Relaxed structures from a DFT study of Al(C2H5)3 adsorbed on Al/Ni-terminated NiAl(110) precovered with 6.4 CO per nm²

They can include metastable forms and reference structures, such as a clean host or a free molecule. Learned potentials proposed many of the starting structures, and made any amorphous part.

A slab (Al33C12H15Ni32O6), relaxed in rev-vdW-DF2 with the first 32 atoms held:
98
Lattice="9.9787 0 0 -3.3262 9.408 0 0 0 27.5" pbc="T T F"
Ni 0 0 6
Al 2.495 0 6
Ni 4.989 0 6
Al 7.484 0 6
Al -0.832 2.352 6
Ni 1.663 2.352 6
Al 4.158 2.352 6
Ni 6.652 2.352 6
Ni -1.663 4.704 6
Al 0.832 4.704 6
Ni 3.326 4.704 6
Al 5.821 4.704 6
Al -2.495 7.056 6
Ni 0 7.056 6
Al 2.495 7.056 6
Ni 4.989 7.056 6
Al 0.832 1.176 8.037
Ni 3.326 1.176 8.037
Al 5.821 1.176 8.037
Ni 8.316 1.176 8.037
Ni 0 3.528 8.037
Al 2.495 3.528 8.037
Ni 4.989 3.528 8.037
Al 7.484 3.528 8.037
Al -0.832 5.88 8.037
Ni 1.663 5.88 8.037
Al 4.158 5.88 8.037
Ni 6.653 5.88 8.037
Ni -1.663 8.232 8.037
Al 0.832 8.232 8.037
Ni 3.326 8.232 8.037
Al 5.821 8.232 8.037
Ni 1.685 2.348 10.004
Al 9.14 2.331 10.045
Al 0.843 4.722 10.046
Ni 8.302 4.686 10.022
Al -2.489 7.078 10.044
Ni 4.966 7.061 10.016
Ni 0.005 0.007 10.108
Al 2.505 0 10.094
Ni 4.998 0.013 10.103
Al 7.482 0.003 10.089
Al 4.167 2.354 10.1
Ni 6.662 2.363 10.083
Ni 3.32 4.701 10.101
Al 5.796 4.682 10.051
Ni -0.005 7.054 10.084
Al 2.482 7.061 10.094
Ni -0.004 3.525 11.917
Ni 6.627 5.882 11.916
Al 0.897 1.219 12.065
Al 5.867 1.22 12.09
Al 2.462 3.494 12.083
Al -0.892 5.843 12.071
Al 4.149 5.929 12.07
Al 0.811 8.21 12.076
Al 5.791 8.187 12.065
Ni 3.403 1.157 12.24
Ni 8.399 1.208 12.19
Ni 4.994 3.617 12.222
Al 7.502 3.569 12.179
Ni 1.591 5.821 12.214
Ni -1.719 8.191 12.205
Ni 3.286 8.26 12.233
C 8.699 1.096 13.897
C 3.593 1.049 13.996
C 4.795 3.852 13.962
C 1.458 5.771 13.973
C -1.85 8.297 13.962
C 3.272 8.267 14.002
H -1.038 4.056 14.432
H 7.343 3.3 14.749
H 7.079 5.817 14.943
O 3.732 0.979 15.141
O 8.902 1.059 15.056
O 4.654 4.023 15.097
O 1.345 5.733 15.123
O -1.95 8.385 15.11
C 8.155 3.909 15.207
O 3.274 8.263 15.158
H 1.432 2.644 15.698
C 7.612 5.238 15.721
H -1.559 5.879 16.106
H 6.227 1.178 16.545
Al 9.007 2.668 16.546
H 6.893 5.085 16.542
C 0.996 2.729 16.714
H 1.288 3.74 17.053
H 1.378 0.647 17.312
H 5.89 2.762 17.257
C 6.334 1.776 17.464
C 1.61 1.671 17.646
H 2.708 1.75 17.705
C 7.803 1.892 17.902
H 8.198 0.895 18.175
H 5.701 1.293 18.227
H 1.22 1.769 18.671
H 7.873 2.487 18.831

A slab (Al33C12H15Ni32O6), relaxed in rev-vdW-DF2 with the first 32 atoms held:
98
Lattice="9.9787 0 0 -3.3262 9.408 0 0 0 27.5" pbc="T T F"
Ni 0 0 6
Al 2.495 0 6
Ni 4.989 0 6
Al 7.484 0 6
Al -0.832 2.352 6
Ni 1.663 2.352 6
Al 4.158 2.352 6
Ni 6.652 2.352 6
Ni -1.663 4.704 6
Al 0.832 4.704 6
Ni 3.326 4.704 6
Al 5.821 4.704 6
Al -2.495 7.056 6
Ni 0 7.056 6
Al 2.495 7.056 6
Ni 4.989 7.056 6
Al 0.832 1.176 8.037
Ni 3.326 1.176 8.037
Al 5.821 1.176 8.037
Ni 8.316 1.176 8.037
Ni 0 3.528 8.037
Al 2.495 3.528 8.037
Ni 4.989 3.528 8.037
Al 7.484 3.528 8.037
Al -0.832 5.88 8.037
Ni 1.663 5.88 8.037
Al 4.158 5.88 8.037
Ni 6.653 5.88 8.037
Ni -1.663 8.232 8.037
Al 0.832 8.232 8.037
Ni 3.326 8.232 8.037
Al 5.821 8.232 8.037
Ni 5.037 0.02 10.037
Ni 6.65 2.312 10.027
Ni 1.664 2.405 10.046
Al 4.158 2.357 10.008
Ni 3.306 4.707 10.025
Al 2.502 0.015 10.061
Al -0.825 2.337 10.082
Al 0.815 4.728 10.088
Al 5.816 4.691 10.06
Ni 8.297 4.668 10.089
Ni 4.967 7.027 10.085
Al 7.481 7.042 10.073
Ni 0.007 7.083 10.096
Al 2.489 7.063 10.09
Ni -3.314 9.4 10.103
Al 4.181 9.391 10.099
Ni 3.392 1.282 11.981
Ni 4.934 3.447 11.979
Al -0.892 5.896 12.034
Al 0.922 1.221 12.059
Al 7.445 3.428 12.066
Al 2.493 3.572 12.13
Al 4.117 5.808 12.1
Al 5.859 8.147 12.055
Al 0.841 8.353 12.067
Ni 8.432 1.094 12.196
Al 5.843 1.181 12.181
Ni -0.028 3.553 12.187
Ni 6.606 5.745 12.194
Ni 1.559 5.98 12.193
Ni 3.374 8.195 12.208
Ni -1.635 8.29 12.182
C 8.783 0.901 13.926
C 6.76 5.537 13.939
C 1.182 6.3 13.898
C -1.786 8.147 13.938
C -0.11 3.635 13.954
C 3.499 8.087 13.971
H 6.321 1.143 14.568
H 1.887 1.36 14.587
Al 4.188 2.671 14.646
H 4.157 5.343 14.575
O 9.033 0.768 15.047
H 6.784 2.774 15.017
O 0.927 6.534 15.004
O -0.169 3.693 15.107
H 2.629 4.649 15.106
O 6.88 5.378 15.077
O -1.909 8.015 15.078
O 3.576 8.019 15.122
H 3.201 0.38 15.213
C 6.008 2.007 15.187
C 3.722 4.55 15.215
C 2.767 1.394 15.257
C 6.031 1.546 16.654
C 2.267 1.675 16.686
C 4.104 4.828 16.679
H 5.316 0.727 16.831
H 1.776 2.658 16.759
H 5.189 4.76 16.841
H 7.028 1.176 16.947
H 1.531 0.92 17.008
H 3.789 5.838 16.991
H 5.77 2.366 17.34
H 3.089 1.662 17.418
H 3.622 4.113 17.363

A slab (Al33C12H15Ni32O6), relaxed in rev-vdW-DF2 with the first 32 atoms held:
98
Lattice="9.9787 0 0 -3.3262 9.408 0 0 0 27.5" pbc="T T F"
Ni 0 0 6
Al 2.495 0 6
Ni 4.989 0 6
Al 7.484 0 6
Al -0.832 2.352 6
Ni 1.663 2.352 6
Al 4.158 2.352 6
Ni 6.652 2.352 6
Ni -1.663 4.704 6
Al 0.832 4.704 6
Ni 3.326 4.704 6
Al 5.821 4.704 6
Al -2.495 7.056 6
Ni 0 7.056 6
Al 2.495 7.056 6
Ni 4.989 7.056 6
Al 0.832 1.176 8.037
Ni 3.326 1.176 8.037
Al 5.821 1.176 8.037
Ni 8.316 1.176 8.037
Ni 0 3.528 8.037
Al 2.495 3.528 8.037
Ni 4.989 3.528 8.037
Al 7.484 3.528 8.037
Al -0.832 5.88 8.037
Ni 1.663 5.88 8.037
Al 4.158 5.88 8.037
Ni 6.653 5.88 8.037
Ni -1.663 8.232 8.037
Al 0.832 8.232 8.037
Ni 3.326 8.232 8.037
Al 5.821 8.232 8.037
Ni 5.039 0.019 10.036
Ni 6.652 2.314 10.026
Ni 1.665 2.404 10.044
Al 4.16 2.356 10.008
Ni 3.306 4.706 10.025
Al 2.504 0.014 10.061
Al -0.824 2.337 10.083
Al 0.815 4.726 10.089
Al 5.817 4.691 10.061
Ni 8.298 4.667 10.088
Ni 4.968 7.026 10.085
Al 7.481 7.041 10.073
Ni 0.006 7.081 10.098
Al 2.489 7.063 10.09
Ni -3.312 9.4 10.101
Al 4.183 9.391 10.099
Ni 3.395 1.281 11.982
Ni 4.937 3.446 11.979
Al -0.894 5.892 12.036
Al 0.926 1.219 12.057
Al 7.447 3.429 12.069
Al 2.495 3.57 12.131
Al 4.116 5.807 12.098
Al 5.861 8.147 12.054
Al 0.843 8.352 12.066
Ni 8.438 1.093 12.195
Al 5.847 1.181 12.176
Ni -0.026 3.551 12.192
Ni 6.602 5.746 12.196
Ni 1.558 5.978 12.192
Ni 3.375 8.196 12.208
Ni -1.631 8.286 12.181
C 8.801 0.893 13.922
C 6.729 5.557 13.945
C 1.186 6.297 13.898
C -1.771 8.141 13.938
C -0.102 3.629 13.959
C 3.495 8.096 13.972
H 6.359 1.167 14.583
H 1.961 1.299 14.591
H 4.104 5.336 14.573
Al 4.218 2.667 14.653
O 9.061 0.755 15.041
H 6.828 2.816 14.959
O 0.935 6.531 15.005
O -0.156 3.682 15.112
H 2.592 4.592 15.08
O 6.829 5.41 15.087
O -1.888 8.006 15.078
O 3.569 8.035 15.123
H 3.297 0.34 15.204
C 6.06 2.053 15.177
C 3.685 4.531 15.21
C 2.84 1.344 15.261
C 2.332 1.597 16.692
C 6.122 1.649 16.66
C 4.031 4.83 16.679
H 1.807 2.561 16.772
H 5.417 0.834 16.886
H 7.129 1.296 16.941
H 5.116 4.821 16.855
H 1.622 0.814 17.009
H 3.656 5.822 16.984
H 5.874 2.494 17.32
H 3.153 1.608 17.425
H 3.579 4.091 17.357

A slab (Al33C12H15Ni32O6), relaxed in rev-vdW-DF2 with the first 32 atoms held:
98
Lattice="9.9787 0 0 -3.3262 9.408 0 0 0 27.5" pbc="T T F"
Ni 0 0 6
Al 2.495 0 6
Ni 4.989 0 6
Al 7.484 0 6
Al -0.832 2.352 6
Ni 1.663 2.352 6
Al 4.158 2.352 6
Ni 6.652 2.352 6
Ni -1.663 4.704 6
Al 0.832 4.704 6
Ni 3.326 4.704 6
Al 5.821 4.704 6
Al -2.495 7.056 6
Ni 0 7.056 6
Al 2.495 7.056 6
Ni 4.989 7.056 6
Al 0.832 1.176 8.037
Ni 3.326 1.176 8.037
Al 5.821 1.176 8.037
Ni 8.316 1.176 8.037
Ni 0 3.528 8.037
Al 2.495 3.528 8.037
Ni 4.989 3.528 8.037
Al 7.484 3.528 8.037
Al -0.832 5.88 8.037
Ni 1.663 5.88 8.037
Al 4.158 5.88 8.037
Ni 6.653 5.88 8.037
Ni -1.663 8.232 8.037
Al 0.832 8.232 8.037
Ni 3.326 8.232 8.037
Al 5.821 8.232 8.037
Ni 6.676 2.366 10.019
Ni 3.304 4.724 10.04
Al 5.809 4.7 10.014
Ni 8.315 4.654 10.03
Ni 4.941 7.038 10.045
Al 7.475 7.048 10.05
Al 2.508 0.009 10.075
Ni 5.02 0.031 10.091
Al 7.504 0.003 10.084
Al -0.81 2.335 10.099
Ni 1.683 2.382 10.085
Al 4.162 2.36 10.07
Al 0.825 4.701 10.088
Ni -0.014 7.042 10.082
Al 2.475 7.066 10.084
Ni -3.31 9.402 10.108
Ni 5.04 3.594 11.997
Al -0.916 5.833 12.043
Ni 6.603 5.799 11.959
Al 0.799 8.268 12.023
Al 0.932 1.175 12.069
Al 5.905 1.251 12.077
Al 7.484 3.506 12.138
Al 2.561 3.57 12.137
Al 4.137 5.857 12.144
Al 5.803 8.136 12.057
Ni 8.444 1.097 12.203
Ni 3.442 1.232 12.21
Ni 0.045 3.503 12.212
Ni 1.567 5.932 12.176
Ni -1.717 8.174 12.171
Ni 3.294 8.258 12.184
C 8.751 0.839 13.933
C 3.654 0.97 13.943
C 1.181 6.211 13.886
C -1.714 8.233 13.937
C 3.186 8.341 13.949
C 0.008 3.51 13.981
H 6.819 6.169 14.47
H 6.225 1.825 14.652
H 2.535 4.302 14.684
Al 5.172 4.241 14.791
H 7.449 3.03 15.034
O 0.898 6.407 14.992
H 5.295 6.862 15.023
O 8.967 0.65 15.053
O 3.809 0.768 15.07
O -0.034 3.523 15.136
O -1.685 8.29 15.089
O 3.117 8.401 15.101
C 5.992 6.021 15.193
C 6.409 2.731 15.258
C 3.285 4.022 15.444
H 3.089 2.963 15.672
H 3.249 5.934 16.548
C 6.553 6.091 16.626
C 6.294 2.36 16.746
C 3.045 4.864 16.71
H 7.361 5.357 16.774
H 6.97 7.083 16.861
H 6.982 1.539 17.014
H 5.276 2.026 17.001
H 2.003 4.782 17.064
H 6.535 3.212 17.399
H 5.777 5.881 17.378
H 3.694 4.53 17.535

A slab (Al33C12H15Ni32O6), relaxed in rev-vdW-DF2 with the first 32 atoms held:
98
Lattice="9.9787 0 0 -3.3262 9.408 0 0 0 27.5" pbc="T T F"
Ni 0 0 6
Al 2.495 0 6
Ni 4.989 0 6
Al 7.484 0 6
Al -0.832 2.352 6
Ni 1.663 2.352 6
Al 4.158 2.352 6
Ni 6.652 2.352 6
Ni -1.663 4.704 6
Al 0.832 4.704 6
Ni 3.326 4.704 6
Al 5.821 4.704 6
Al -2.495 7.056 6
Ni 0 7.056 6
Al 2.495 7.056 6
Ni 4.989 7.056 6
Al 0.832 1.176 8.037
Ni 3.326 1.176 8.037
Al 5.821 1.176 8.037
Ni 8.316 1.176 8.037
Ni 0 3.528 8.037
Al 2.495 3.528 8.037
Ni 4.989 3.528 8.037
Al 7.484 3.528 8.037
Al -0.832 5.88 8.037
Ni 1.663 5.88 8.037
Al 4.158 5.88 8.037
Ni 6.653 5.88 8.037
Ni -1.663 8.232 8.037
Al 0.832 8.232 8.037
Ni 3.326 8.232 8.037
Al 5.821 8.232 8.037
Ni 5 0.018 10.024
Al 7.499 0.013 10.042
Ni 1.654 2.371 10.012
Al 2.48 7.038 10.046
Ni 5 7.037 10.003
Al -0.852 9.395 10.044
Ni 6.646 2.339 10.085
Al -0.833 2.358 10.087
Al 4.171 2.382 10.051
Al 0.822 4.714 10.097
Ni 3.326 4.708 10.103
Al 5.822 4.696 10.1
Ni 8.307 4.696 10.103
Al 7.486 7.049 10.094
Ni -0.001 7.061 10.08
Ni 6.647 9.406 10.109
Ni 3.315 1.199 11.916
Ni 3.326 8.236 11.915
Al 0.863 1.227 12.066
Al 2.441 3.518 12.075
Al 7.454 3.475 12.086
Al -0.819 5.915 12.078
Al 4.18 5.923 12.08
Al 5.801 8.158 12.063
Al 0.843 8.298 12.07
Al 5.787 1.145 12.183
Ni 8.315 1.092 12.173
Ni 4.905 3.496 12.22
Ni -0.047 3.569 12.242
Ni 6.694 5.819 12.247
Ni 1.697 5.965 12.218
Ni -1.647 8.303 12.205
C 8.543 0.85 13.874
C -0.117 3.606 14.01
C 4.642 3.597 13.964
C 6.835 5.688 14.007
C 1.742 6.097 13.978
C -1.786 8.389 13.962
H 2.54 9.018 14.423
H 5.99 1.392 14.632
H 3.543 0.755 14.841
O 8.657 0.682 15.036
C 5.705 0.443 15.143
O 4.462 3.666 15.105
O 1.776 6.211 15.128
O -1.897 8.452 15.111
O -0.158 3.623 15.164
O 6.925 5.588 15.154
C 4.266 0.498 15.639
H 4.585 7.27 15.895
H 0.628 8.938 16.06
H 4.141 1.256 16.427
Al 7.162 0.209 16.518
C 4.401 7.758 16.874
H 7.347 2.673 17.179
H 3.55 7.198 17.302
H 6.513 8.129 17.363
C 7.453 1.728 17.744
C 5.636 7.608 17.778
H 5.926 6.554 17.919
H 8.502 1.71 18.091
H 5.449 1.817 18.651
H 5.454 8.033 18.777
C 6.505 1.742 18.957
H 6.6 0.826 19.561
H 6.701 2.592 19.631

A slab (Al32C6Ni32O6), relaxed in rev-vdW-DF2 with the first 32 atoms held:
76
Lattice="9.9787 0 0 -3.3262 9.408 0 0 0 27.5" pbc="T T F"
Ni 0 0 6
Al 2.495 0 6
Ni 4.989 0 6
Al 7.484 0 6
Al -0.832 2.352 6
Ni 1.663 2.352 6
Al 4.158 2.352 6
Ni 6.652 2.352 6
Ni -1.663 4.704 6
Al 0.832 4.704 6
Ni 3.326 4.704 6
Al 5.821 4.704 6
Al -2.495 7.056 6
Ni 0 7.056 6
Al 2.495 7.056 6
Ni 4.989 7.056 6
Al 0.832 1.176 8.037
Ni 3.326 1.176 8.037
Al 5.821 1.176 8.037
Ni 8.316 1.176 8.037
Ni 0 3.528 8.037
Al 2.495 3.528 8.037
Ni 4.989 3.528 8.037
Al 7.484 3.528 8.037
Al -0.832 5.88 8.037
Ni 1.663 5.88 8.037
Al 4.158 5.88 8.037
Ni 6.653 5.88 8.037
Ni -1.663 8.232 8.037
Al 0.832 8.232 8.037
Ni 3.326 8.232 8.037
Al 5.821 8.232 8.037
Ni 1.684 2.337 10.029
Al 9.139 2.328 10.047
Ni -1.663 4.704 9.986
Al 0.851 4.72 10.047
Al 5.801 4.688 10.047
Al -2.486 7.08 10.047
Ni 4.968 7.071 10.029
Ni 0 0 10.095
Ni 4.989 0 10.083
Al 7.479 0.006 10.098
Al 4.165 2.349 10.098
Ni 6.656 2.357 10.095
Ni 3.326 4.704 10.095
Ni -0.003 7.051 10.095
Al 2.487 7.059 10.098
Al -0.827 9.402 10.098
Ni 0.015 3.517 11.918
Ni 6.637 5.891 11.918
Al 0.857 1.195 12.08
Al 5.833 1.193 12.082
Al 2.485 3.498 12.08
Al 7.527 3.59 12.078
Al -0.875 5.818 12.078
Al 4.167 5.911 12.08
Al 0.82 8.215 12.082
Al 5.796 8.213 12.08
Ni 3.35 1.159 12.242
Ni 8.357 1.241 12.215
Ni 5.037 3.589 12.215
Ni 1.615 5.82 12.215
Ni -1.704 8.167 12.215
Ni 3.303 8.249 12.242
C 3.382 1.136 14.01
C 8.444 1.383 13.975
C 5.14 3.718 13.974
C 1.513 5.691 13.974
C -1.79 8.026 13.975
C 3.27 8.273 14.01
O 8.518 1.493 15.122
O 5.218 3.825 15.122
O 1.434 5.585 15.122
O -1.863 7.916 15.122
O 3.407 1.12 15.164
O 3.246 8.29 15.164
